Relaxed structures from a DFT study of B on N's site in BN (F-43m)

They can include metastable forms and reference structures, such as a clean host or a free molecule. Learned potentials proposed many of the starting structures, and made any amorphous part.

A periodic cell (B129N127, charge -1, net moment 1 μB), relaxed in DD-r2SCAN (22.4% exact exchange):
256
Lattice="-7.1836 7.1836 7.1836 7.1836 -7.1836 7.1836 7.1836 7.1836 -7.1836" pbc="T T T"
B 7.18 5.391 -5.384
N 4.487 4.492 -4.487
N 8.085 4.491 -4.484
N 6.284 6.293 -4.482
N 4.488 8.083 -4.488
B 5.385 5.388 -3.593
B 8.977 5.386 -3.592
B 3.59 7.185 -3.59
B 7.18 7.185 -3.591
N 4.49 2.695 -2.694
N 8.081 2.693 -2.693
N 2.692 4.491 -2.692
N 6.284 4.489 -2.694
N 9.877 4.487 -2.693
N 4.488 6.287 -2.692
N 8.078 6.285 -2.694
N 2.694 8.083 -2.693
B 3.593 1.798 -1.798
B 7.183 1.796 -1.797
B 10.776 1.794 -1.794
B 1.794 3.593 -1.795
B 5.387 3.592 -1.798
B 8.978 3.59 -1.797
B 3.592 5.387 -1.795
B 7.181 5.386 -1.798
B 1.8 7.179 -1.79
B 5.386 7.185 -1.795
B 3.589 8.983 -1.793
B 1.794 10.786 -1.789
N 4.493 0.902 -0.899
N 8.079 0.9 -0.897
N 11.673 0.897 -0.896
N 2.693 2.694 -0.899
N 6.285 2.694 -0.898
N 9.877 2.693 -0.897
N 0.896 4.49 -0.897
N 4.49 4.489 -0.898
N 8.077 4.486 -0.899
N 2.697 6.282 -0.896
N 6.285 6.286 -0.899
N 0.907 8.072 -0.893
N 4.489 8.083 -0.897
N 2.696 9.88 -0.896
N 0.938 11.708 -0.896
B 3.595 0.004 -0.002
B 7.182 0.001 0.001
B 10.774 -0.001 0.002
B 1.794 1.795 -0.002
B 5.387 1.798 0
B 8.978 1.796 0.001
B 12.571 1.794 0
B 3.591 3.592 0
B 7.181 3.591 0
B 1.795 5.387 0.002
B 5.387 5.388 0
B 8.975 5.384 -0.002
B -0.007 7.185 0.011
B 3.592 7.184 0.002
B 1.794 8.986 0.011
B 0.06 10.797 0.021
N 0.901 -0.892 0.9
N 4.492 -0.897 0.897
N 8.079 -0.897 0.899
N 11.671 -0.895 0.9
N 2.693 0.899 0.895
N 6.285 0.899 0.898
N 9.876 0.9 0.899
N 13.467 0.897 0.898
N 0.894 2.693 0.894
N 4.488 2.694 0.896
N 8.08 2.694 0.898
N -0.899 4.488 0.899
N 2.692 4.489 0.896
N 6.285 4.491 0.896
N 9.876 4.487 0.897
N 0.901 6.28 0.901
N 4.49 6.287 0.896
N 8.08 6.286 0.895
N -0.901 8.041 0.933
N 2.699 8.078 0.901
N 0.938 9.88 0.933
N -0.894 11.695 0.92
B 3.592 -1.796 1.796
B 7.182 -1.796 1.796
B 10.775 -1.796 1.796
B 1.794 -0.001 1.794
B 5.385 0 1.795
B 8.978 0.001 1.797
B 12.569 -0.001 1.797
B -0.002 1.794 1.795
B 3.588 1.795 1.794
B 7.18 1.799 1.799
B 10.775 1.797 1.796
B -1.796 3.591 1.797
B 1.791 3.589 1.792
B 5.385 3.594 1.797
B 8.979 3.594 1.795
B 0 5.385 1.8
B 3.592 5.387 1.795
B 7.184 5.391 1.794
B -1.791 7.171 1.808
B 1.797 7.182 1.799
B 5.39 7.188 1.792
B 0.002 8.977 1.79
B 3.594 8.979 1.8
B 1.808 10.77 1.808
N 4.492 -2.695 2.695
N 8.079 -2.693 2.695
N 2.693 -0.899 2.693
N 6.284 -0.902 2.69
N 9.875 -0.896 2.696
N 0.894 0.898 2.693
N 4.486 0.895 2.688
N 8.08 0.899 2.694
N -0.899 2.693 2.694
N 2.681 2.693 2.681
N 6.283 2.696 2.692
N 9.881 2.695 2.69
N -2.693 4.487 2.695
N 0.896 4.487 2.694
N 4.485 4.494 2.685
N 8.084 4.493 2.688
N -0.898 6.272 2.707
N 2.694 6.285 2.695
N 6.286 6.298 2.681
N -2.696 8.078 2.7
N 0.902 8.077 2.7
N 4.492 8.082 2.694
N -0.897 9.876 2.693
N 2.707 9.877 2.707
B 3.595 -3.595 3.596
B 7.182 -3.591 3.593
B 10.774 -3.59 3.591
B 5.385 -1.797 3.592
B 8.978 -1.795 3.593
B 3.589 -0.001 3.591
B 7.178 -0.005 3.587
B -1.798 1.796 3.593
B 1.793 1.793 3.589
B 5.377 1.803 3.593
B 8.984 1.801 3.587
B -3.592 3.594 3.593
B 0.001 3.59 3.593
B 3.58 3.586 3.579
B 7.176 3.602 3.593
B -1.794 5.384 3.596
B 1.796 5.386 3.594
B 5.393 5.399 3.579
B -3.591 7.185 3.591
B 0.002 7.181 3.594
B 3.593 7.183 3.594
B -1.795 8.98 3.587
B 1.798 8.977 3.594
B -0.001 10.774 3.587
N 4.454 2.696 4.449
N 6.283 4.525 4.449
N 4.493 -4.491 4.494
N 8.079 -4.489 4.492
N 6.285 -2.694 4.491
N 4.486 -0.904 4.487
N 8.08 -0.899 4.491
N -0.899 0.9 4.492
N 2.687 0.893 4.485
N 6.28 0.888 4.48
N -2.694 2.694 4.491
N 0.897 2.693 4.49
N 8.091 2.699 4.48
N -4.485 4.493 4.487
N -0.898 4.486 4.494
N 2.688 4.491 4.487
N -2.692 6.286 4.491
N 0.898 6.285 4.493
N 4.488 6.291 4.487
N -4.489 8.084 4.49
N -0.897 8.081 4.49
N 2.694 8.081 4.493
B 7.232 1.747 5.339
B 5.366 3.613 5.327
B 7.183 -5.389 5.388
B 5.387 -3.592 5.39
B 3.588 -1.798 5.387
B 7.18 -1.793 5.391
B 1.793 -0.003 5.386
B 5.377 0.001 5.395
B 0.001 1.796 5.388
B 3.597 1.793 5.385
B -1.796 3.591 5.39
B 1.8 3.59 5.388
B -3.59 5.391 5.387
B 0.002 5.386 5.39
B 3.588 5.391 5.391
B 7.186 5.381 5.385
B -5.385 7.186 5.386
B -1.795 7.185 5.387
B 1.794 7.185 5.391
B 5.389 7.179 5.388
N 8.081 -6.285 6.285
N 6.285 -4.49 6.286
N 4.488 -2.696 6.286
N 2.681 -0.911 6.285
N 6.283 -0.9 6.288
N 0.897 0.898 6.285
N 4.454 0.857 6.288
N -0.898 2.694 6.286
N 2.695 2.692 6.284
B 6.233 2.746 6.338
N -2.692 4.491 6.286
N 0.898 4.489 6.287
N 4.467 4.512 6.281
N -4.477 6.298 6.285
N -0.898 6.286 6.286
N 2.686 6.293 6.287
N 6.287 6.284 6.284
B 3.591 -3.592 7.184
B 7.181 -3.592 7.184
B 5.385 -1.795 7.186
B 0.001 0.001 7.182
B 3.58 -0.013 7.178
B 5.366 1.735 7.205
B -1.796 1.798 7.184
B 1.8 1.796 7.182
B -3.593 3.594 7.186
B 0.002 3.592 7.184
B 3.603 3.589 7.181
B -5.376 5.399 7.178
B -1.796 5.388 7.184
B 1.797 5.388 7.186
B 5.39 5.376 7.181
B 7.183 7.179 7.182
N 4.49 -4.49 8.081
N 4.485 -0.907 8.086
N -0.898 0.902 8.078
N 2.688 0.894 8.083
N -2.692 2.694 8.083
N 0.898 2.695 8.081
N 4.467 2.689 8.104
N -4.481 4.494 8.086
N -0.898 4.489 8.081
N 2.69 4.492 8.084
B 3.592 -1.797 8.979
B 1.796 0.002 8.978
B 0.002 1.798 8.978
B 3.588 1.799 8.983
B -1.796 3.592 8.98
B 1.797 3.594 8.98
B 5.39 3.589 8.969
N 2.694 -0.897 9.877
N 0.898 0.901 9.877
N -0.898 2.694 9.878
N 2.686 2.695 9.885
B 1.797 -1.793 10.774
B 0.002 0.002 10.773
B -1.795 1.795 10.777
B 1.794 1.799 10.777
N 0.902 -0.892 11.669
N -0.897 0.898 11.673

A periodic cell (B129N127, charge -2), relaxed in DD-r2SCAN (22.4% exact exchange):
256
Lattice="-7.1836 7.1836 7.1836 7.1836 -7.1836 7.1836 7.1836 7.1836 -7.1836" pbc="T T T"
N 8.08 6.286 -6.287
B 7.185 5.389 -5.389
N 4.493 4.488 -4.489
N 6.286 6.289 -4.493
N 4.489 8.08 -4.489
B 3.595 3.588 -3.588
B 7.187 3.594 -3.591
B 5.391 5.389 -3.593
B 3.591 7.18 -3.589
B 5.384 8.978 -3.593
N 2.696 4.486 -2.69
N 6.287 4.502 -2.705
N 4.493 6.285 -2.692
N 2.705 8.079 -2.681
N 4.488 9.874 -2.695
B 7.184 1.797 -1.781
B 10.774 1.8 -1.798
B 1.798 3.588 -1.791
B 5.398 3.595 -1.799
B 8.981 3.594 -1.798
B 3.595 5.384 -1.791
B 7.187 5.388 -1.798
B 1.797 7.18 -1.795
B 5.388 7.181 -1.794
B 3.592 8.975 -1.794
N 0.896 0.896 -0.897
N 11.673 0.9 -0.897
N 2.687 2.695 -0.898
N 6.286 2.728 -0.931
N 9.885 2.7 -0.903
N 0.897 4.488 -0.894
N 4.488 4.495 -0.898
N 8.086 4.498 -0.903
N 2.694 6.285 -0.894
N 6.286 6.286 -0.897
N 0.897 8.08 -0.897
N 4.492 8.08 -0.894
N 2.691 9.874 -0.898
B 0 0.001 0.001
B 10.766 0.002 0.003
B 1.803 1.794 0.003
B 5.376 1.807 -0.01
B 8.964 1.797 -0.001
B 12.569 1.795 0.001
B 0.001 3.59 0.002
B 3.587 3.595 0.012
B 7.184 3.577 -0.001
B 1.793 5.389 0.005
B 5.389 5.38 0.003
B 3.592 7.181 0.002
B 7.182 7.182 0.001
B 1.793 8.978 -0.002
B 3.588 10.775 -0.004
B 1.795 12.569 -0.004
N 11.673 -0.898 0.9
N -0.899 0.898 0.898
N 2.693 0.898 0.898
B 6.284 0.898 0.898
N 9.876 0.898 0.898
N 0.896 2.694 0.9
N 4.455 2.728 0.9
N 8.114 2.728 0.897
N -0.899 4.49 0.898
N 2.681 4.502 0.901
N 6.285 4.49 0.898
N 0.893 6.289 0.9
N 4.489 6.286 0.9
N -0.899 8.082 0.898
N 2.693 8.082 0.898
N 0.893 9.874 0.897
N 4.489 9.877 0.897
N -0.899 11.673 0.898
N 2.681 11.661 0.896
B 7.184 -1.781 1.798
B 10.774 -1.798 1.8
B 1.803 0.002 1.794
B 5.376 -0.011 1.807
B 8.964 -0.001 1.798
B 12.569 0.001 1.796
B 0 1.795 1.796
B 3.605 1.797 1.798
B 7.193 1.807 1.807
B 10.766 1.794 1.794
B 1.795 3.594 1.8
B 5.385 3.577 1.798
B 8.982 3.595 1.785
B -0.003 5.389 1.799
B 3.588 5.388 1.8
B 7.18 5.38 1.794
B -1.797 7.184 1.798
B 1.793 7.186 1.799
B 5.387 7.182 1.796
B -0.002 8.979 1.798
B 3.592 8.982 1.794
B -1.795 10.774 1.799
B 1.793 10.774 1.792
N 2.687 -0.899 2.695
N 6.286 -0.932 2.728
N 9.885 -0.904 2.7
N 0.896 0.9 2.694
N 4.455 0.899 2.728
N 8.114 0.897 2.728
N -0.9 2.691 2.691
N 2.684 2.7 2.7
N 6.283 2.728 2.728
N 9.882 2.695 2.695
N 0.893 4.491 2.695
N 4.483 4.498 2.7
N 8.081 4.495 2.695
N -0.901 6.286 2.694
N 2.691 6.29 2.695
N 6.283 6.286 2.694
N -2.695 8.08 2.694
N 0.897 8.083 2.694
N 4.492 8.083 2.691
N -0.897 9.877 2.694
N 2.694 9.878 2.69
N 0.897 11.675 2.69
B 3.595 -3.588 3.588
B 7.187 -3.592 3.595
B 1.798 -1.792 3.588
B 5.398 -1.799 3.596
B 8.981 -1.798 3.595
B 0.001 0.002 3.591
B 3.587 0.011 3.596
B 7.184 -0.001 3.578
B 1.795 1.8 3.595
B 5.385 1.797 3.578
B 8.982 1.785 3.596
B -0.006 3.59 3.591
B 3.588 3.594 3.595
B 7.171 3.595 3.596
B 10.771 3.588 3.588
B -1.801 5.386 3.592
B 1.791 5.392 3.596
B 5.382 5.388 3.595
B 8.974 5.384 3.588
B -0.003 7.186 3.6
B 3.592 7.188 3.591
B 7.181 7.181 3.591
B -1.795 8.977 3.6
B 1.797 8.984 3.592
N 4.493 -4.489 4.489
N 2.696 -2.69 4.487
N 6.287 -2.706 4.502
N 0.897 -0.894 4.489
N 4.488 -0.899 4.496
N 8.086 -0.904 4.499
N -0.899 0.898 4.49
N 2.681 0.901 4.502
N 6.284 0.898 4.49
N 0.893 2.694 4.492
N 4.483 2.7 4.499
N 8.081 2.695 4.496
N -0.902 4.478 4.478
N 2.689 4.493 4.494
N 6.282 4.502 4.502
N 9.873 4.486 4.487
N -2.701 6.28 4.482
N 0.898 6.285 4.485
N 4.488 6.29 4.492
N 8.076 6.285 4.489
N -0.899 8.082 4.49
N 2.705 8.084 4.478
N -2.696 9.878 4.485
N 0.903 9.884 4.482
B 7.185 -5.39 5.39
B 5.391 -3.593 5.39
B 3.595 -1.792 5.385
B 7.187 -1.798 5.388
B 1.793 0.004 5.39
B 5.389 0.002 5.38
B -0.003 1.798 5.39
B 3.588 1.8 5.388
B 7.18 1.794 5.38
B -1.801 3.592 5.386
B 1.791 3.596 5.392
B 5.382 3.594 5.388
B 8.974 3.588 5.385
B -3.595 5.385 5.386
B -0.012 5.384 5.385
B 3.587 5.392 5.392
B 7.178 5.389 5.39
B -1.798 7.183 5.403
B 1.798 7.195 5.385
B 5.384 7.186 5.39
B -3.596 8.968 5.385
N 6.286 -4.493 6.29
N 4.493 -2.692 6.286
N 2.694 -0.894 6.286
N 6.286 -0.898 6.287
N 0.893 0.899 6.29
N 4.489 0.9 6.287
N -0.901 2.693 6.286
N 2.691 2.694 6.29
N 6.283 2.694 6.287
N -2.701 4.482 6.28
N 0.898 4.484 6.285
N 4.488 4.491 6.29
N 8.076 4.488 6.286
N -4.499 6.28 6.28
N -0.9 6.252 6.252
N 2.698 6.285 6.285
N 6.283 6.289 6.29
N -2.729 8.08 6.252
N 0.931 8.083 6.252
B 3.591 -3.59 7.18
B 1.797 -1.796 7.18
B 5.388 -1.794 7.182
B 3.592 0.002 7.182
B 7.182 0.001 7.183
B -1.797 1.797 7.185
B 1.793 1.798 7.186
B 5.387 1.795 7.183
B -0.003 3.6 7.186
B 3.592 3.59 7.188
B 7.181 3.59 7.182
B -1.798 5.402 7.183
B 1.798 5.384 7.195
B 5.384 5.389 7.186
B -3.578 7.182 7.183
B 0.009 7.173 7.174
N 4.489 -4.49 8.08
N 2.705 -2.682 8.079
N 0.897 -0.897 8.08
N 4.492 -0.895 8.081
N -0.899 0.898 8.082
N 2.693 0.898 8.082
N 0.897 2.693 8.084
N 4.492 2.691 8.083
N -0.899 4.49 8.082
N 2.705 4.478 8.085
N -2.729 6.252 8.081
N 0.931 6.252 8.083
B 5.384 -3.593 8.978
B 3.592 -1.794 8.976
B 1.793 -0.002 8.978
B -0.002 1.797 8.979
B 3.592 1.794 8.983
B -1.795 3.6 8.978
B 1.797 3.592 8.984
B -3.596 5.384 8.969
N 4.488 -2.695 9.874
N 2.691 -0.898 9.874
N 0.893 0.897 9.875
N -0.897 2.693 9.878
N 2.694 2.69 9.878
N -2.696 4.484 9.879
N 0.903 4.482 9.884
B 3.588 -0.004 10.776
B -1.795 1.798 10.774
B 1.793 1.792 10.774
N -0.899 0.898 11.674
N 2.681 0.895 11.662
N 0.897 2.69 11.675
B 1.795 -0.004 12.57

A periodic cell (B129N127, net moment 2 μB), relaxed in r2SCAN:
256
Lattice="-7.2192 7.2192 7.2192 7.2192 -7.2192 7.2192 7.2192 7.2192 -7.2192" pbc="T T T"
B 7.222 5.427 -5.406
B 5.415 7.221 -5.413
N 8.125 4.516 -4.509
N 6.317 6.324 -4.506
N 4.512 8.122 -4.512
B 5.414 5.414 -3.611
B 3.612 7.217 -3.611
N 2.708 4.511 -2.707
N 6.316 4.511 -2.709
N 9.925 4.509 -2.707
N 4.512 6.316 -2.707
N 8.118 6.316 -2.707
N 2.71 8.12 -2.708
B 3.611 1.807 -1.806
B 10.828 1.805 -1.805
B 1.804 3.61 -1.805
B 5.415 3.609 -1.807
B 9.021 3.607 -1.806
B 3.612 5.411 -1.806
B 7.216 5.412 -1.806
B 1.817 7.206 -1.808
B 5.414 7.219 -1.805
B 3.611 9.025 -1.804
B 1.814 10.839 -1.801
N 0.904 0.905 -0.902
N 4.517 0.908 -0.903
N 8.12 0.904 -0.903
N 11.731 0.903 -0.902
N 2.708 2.708 -0.903
N 6.316 2.707 -0.903
N 9.925 2.706 -0.903
N 0.902 4.511 -0.902
N 4.513 4.511 -0.903
N 8.116 4.507 -0.903
N 2.711 6.312 -0.902
N 6.315 6.316 -0.903
N 0.914 8.109 -0.899
N 4.512 8.122 -0.902
N 2.71 9.929 -0.902
N 0.948 11.777 -0.901
B 0.003 0.004 0.002
B 3.617 0.008 -0.001
B 7.219 0.001 0
B 10.828 0.002 0.001
B 1.806 1.807 0
B 5.416 1.807 -0.001
B 9.023 1.805 0
B -0.001 3.609 0
B 3.61 3.61 0
B 7.217 3.608 -0.001
B 10.827 3.608 0
B 1.804 5.413 0.001
B 5.414 5.414 0
B 9.015 5.406 0
B 3.611 7.219 0.001
B 7.217 7.218 0
B 1.81 9.03 0.005
B 0.077 10.906 0.011
N 0.909 -0.892 0.906
N 4.516 -0.899 0.903
N 8.121 -0.902 0.902
N 11.73 -0.899 0.903
N -0.902 0.904 0.903
N 2.71 0.907 0.903
N 6.317 0.903 0.903
N 9.926 0.903 0.902
N 0.901 2.708 0.902
N 4.512 2.708 0.903
N 8.12 2.706 0.903
N -0.904 4.51 0.903
N 2.707 4.512 0.902
N 6.315 4.511 0.903
N 9.922 4.508 0.903
N 0.903 6.314 0.903
N 4.512 6.317 0.902
N 8.117 6.313 0.903
N -0.909 8.095 0.917
N 2.71 8.121 0.903
N 0.929 9.933 0.917
N -0.897 11.758 0.917
B 3.613 -1.802 1.807
B 1.807 0.004 1.807
B 5.415 0.001 1.805
B 9.025 -0.002 1.803
B -0.001 1.806 1.805
B 3.61 1.806 1.805
B 7.219 1.804 1.804
B 10.831 1.804 1.803
B -1.805 3.609 1.805
B 1.802 3.61 1.803
B 5.413 3.61 1.804
B 9.023 3.608 1.805
B -0.001 5.412 1.806
B 3.607 5.416 1.803
B 7.217 5.414 1.805
B -1.809 7.207 1.813
B 1.803 7.22 1.804
B 5.413 7.222 1.803
B -0.003 9.026 1.796
B 3.611 9.025 1.806
B 1.817 10.832 1.813
N 4.514 -2.708 2.708
N 8.12 -2.708 2.707
N 2.708 -0.901 2.708
N 6.317 -0.907 2.704
N 9.927 -0.903 2.707
N 0.901 0.905 2.708
N 4.512 0.903 2.708
N 8.123 0.9 2.706
N -0.903 2.707 2.708
N 2.702 2.708 2.704
N 6.316 2.707 2.709
N 9.93 2.706 2.704
N -2.707 4.51 2.708
N 0.901 4.511 2.707
N 4.509 4.514 2.706
N 8.12 4.511 2.709
N -0.904 6.309 2.713
N 2.706 6.318 2.707
N 6.316 6.321 2.704
N 0.902 8.122 2.705
N 4.512 8.122 2.707
N -0.903 9.926 2.701
N 2.714 9.927 2.713
B 3.612 -3.611 3.612
B 7.218 -3.61 3.611
B 1.805 -1.804 3.611
B 5.413 -1.808 3.61
B 9.025 -1.808 3.608
B -0.002 0.003 3.612
B 3.608 -0.001 3.61
B 7.221 -0.013 3.599
B -1.805 1.805 3.611
B 1.801 1.804 3.61
B 5.414 1.805 3.609
B 9.037 1.802 3.599
B -3.607 3.611 3.61
B -0.001 3.609 3.611
B 3.596 3.612 3.599
B 7.218 3.609 3.609
B -1.804 5.412 3.612
B 1.801 5.416 3.608
B 5.411 5.428 3.599
B -3.61 7.219 3.611
B -0.001 7.219 3.608
B 3.607 7.223 3.608
B -1.806 9.024 3.605
B 1.804 9.025 3.608
B 0 10.829 3.605
N 4.513 -4.512 4.514
N 8.12 -4.512 4.514
N 6.316 -2.708 4.513
N 4.509 -0.908 4.51
N 8.123 -0.906 4.511
N -0.903 0.904 4.514
N 2.701 0.9 4.51
N 6.316 0.89 4.504
N -2.707 2.707 4.513
N 0.901 2.707 4.513
N 4.499 2.707 4.504
N 8.134 2.708 4.504
N -4.507 4.515 4.51
N -0.903 4.511 4.514
N 2.703 4.514 4.511
N 6.317 4.525 4.504
N -2.705 6.318 4.512
N 0.901 6.318 4.512
N 4.509 6.32 4.511
N -4.512 8.124 4.512
N -0.902 8.123 4.51
N 2.706 8.122 4.512
N -2.707 9.927 4.51
N 0.901 9.926 4.51
B 7.291 1.733 5.349
B 5.342 3.682 5.349
B 7.219 -5.413 5.416
B 5.414 -3.611 5.416
B 3.604 -1.81 5.415
B 7.217 -1.807 5.416
B 1.799 -0.005 5.415
B 5.403 -0.01 5.419
B -0.002 1.805 5.416
B 3.599 1.794 5.419
B -1.804 3.61 5.416
B 1.802 3.608 5.416
B -3.604 5.419 5.415
B -0.001 5.415 5.415
B 3.596 5.428 5.412
B 7.229 5.424 5.419
B -5.41 7.225 5.415
B -1.803 7.221 5.413
B 1.801 7.222 5.413
B 5.415 7.221 5.416
B -0.001 9.025 5.412
N 6.316 -4.512 6.318
N 4.509 -2.71 6.317
N 2.691 -0.918 6.317
N 6.313 -0.906 6.317
N 0.899 0.9 6.317
N 4.465 0.856 6.318
N -0.903 2.707 6.318
N 2.703 2.704 6.317
N -2.705 4.514 6.317
N 0.901 4.512 6.317
N 4.499 4.524 6.32
N -4.497 6.333 6.317
N -0.902 6.318 6.317
N 2.702 6.321 6.317
N 6.319 6.32 6.317
B 6.316 2.707 6.403
B 5.414 -5.414 7.22
B 5.41 -1.808 7.221
B 3.585 -0.024 7.218
B 7.212 -0.006 7.224
B 5.336 1.727 7.23
B -1.805 1.805 7.22
B 1.801 1.801 7.221
B -3.607 3.613 7.221
B -0.001 3.609 7.22
B 3.603 3.603 7.224
B -5.391 5.438 7.218
B -1.804 5.416 7.22
B 1.802 5.414 7.22
B 5.42 5.42 7.224
N 4.512 -4.513 8.121
N 4.504 -0.913 8.125
N -0.904 0.903 8.121
N 2.696 0.895 8.125
N -2.706 2.708 8.122
N 0.9 2.707 8.122
N 4.485 2.701 8.136
N -4.502 4.519 8.125
N -0.902 4.512 8.121
N 2.703 4.513 8.122
B 3.607 -1.809 9.026
B 1.8 -0.002 9.026
B -0.001 1.805 9.025
B 3.597 1.801 9.032
B -1.805 3.609 9.025
B 1.802 3.609 9.025
B 5.416 3.607 9.016
B 0 5.412 9.022
B 3.61 5.413 9.023
N 2.705 -0.904 9.928
N 0.899 0.903 9.928
N 4.508 0.899 9.929
N -0.903 2.707 9.927
N 2.699 2.707 9.932
N 4.512 4.512 9.924
B 1.806 -1.803 10.83
B 0 0.003 10.829
B -1.805 1.805 10.83
B 1.802 1.806 10.831
B 3.609 3.609 10.827
N 0.904 -0.897 11.729
N -0.903 0.903 11.732
